Relaxed surfaces of Mg2Rh2Hg (Cmcm)

Miller indices refer to the conventional cell with roughly a = 3.1 Å, b = 25.1 Å, c = 4.4 Å. A slab's termination, or an adsorbate's site, needn't be the most stable one. Unless it was free, the lattice is the bulk crystal's, which may come from another functional.

A (010) slab (2 Hg, 4 Mg and 4 Rh atoms), relaxed in RPBE:
10
Lattice="3.1733 0 0 0 4.4381 0 0 0 25.586" pbc="T T F"
Hg 0 1.11 7.149
Rh 1.587 1.11 9.455
Mg 0 3.329 9.473
Mg 0 1.11 11.682
Rh 1.587 3.329 11.682
Rh 1.587 1.11 13.904
Mg 0 3.329 13.904
Mg 0 1.11 16.113
Rh 1.587 3.329 16.131
Hg 0 3.329 18.437

A (010) slab with CO added as an adsorbate (1 C, 4 Hg, 8 Mg, 1 O and 8 Rh atoms), relaxed in RPBE with the first 14 atoms held:
22
Lattice="3.1733 4.4381 0 -3.1733 4.4381 0 0 0 25.586" pbc="T T F"
Hg 0 1.11 5.899
Hg 0 5.548 5.899
Mg 0 3.329 8.223
Rh -1.587 5.548 8.205
Rh 1.587 5.548 8.205
Mg 0 7.767 8.223
Mg 0 1.11 10.432
Rh -1.587 3.329 10.432
Rh 1.587 3.329 10.432
Mg 0 5.548 10.432
Mg 0 3.329 12.654
Rh -1.587 5.548 12.654
Rh 1.587 5.548 12.654
Mg 0 7.767 12.654
Mg 0 1.11 14.867
Rh -1.587 3.328 14.879
Rh 1.587 3.329 14.879
Mg 0 5.548 14.867
Hg 0 3.33 17.179
Hg 0 7.765 17.179
C 0.397 1.11 21.262
O -0.55 1.11 21.896

A (010) slab with CO added as an adsorbate (1 C, 4 Hg, 8 Mg, 1 O and 8 Rh atoms), relaxed in RPBE with the first 14 atoms held:
22
Lattice="3.1733 4.4381 0 -3.1733 4.4381 0 0 0 25.586" pbc="T T F"
Hg 0 1.11 5.899
Hg 0 5.548 5.899
Mg 0 3.329 8.223
Rh -1.587 5.548 8.205
Rh 1.587 5.548 8.205
Mg 0 7.767 8.223
Mg 0 1.11 10.432
Rh -1.587 3.329 10.432
Rh 1.587 3.329 10.432
Mg 0 5.548 10.432
Mg 0 3.329 12.654
Rh -1.587 5.548 12.654
Rh 1.587 5.548 12.654
Mg 0 7.767 12.654
Mg 0.229 1.11 14.777
Mg -0.229 5.548 14.777
Rh -1.587 2.931 15.056
Rh 1.587 3.726 15.056
C 1.587 5.548 16.147
O 1.587 5.548 17.367
Hg 1.587 2.588 17.597
Hg -1.587 4.069 17.597
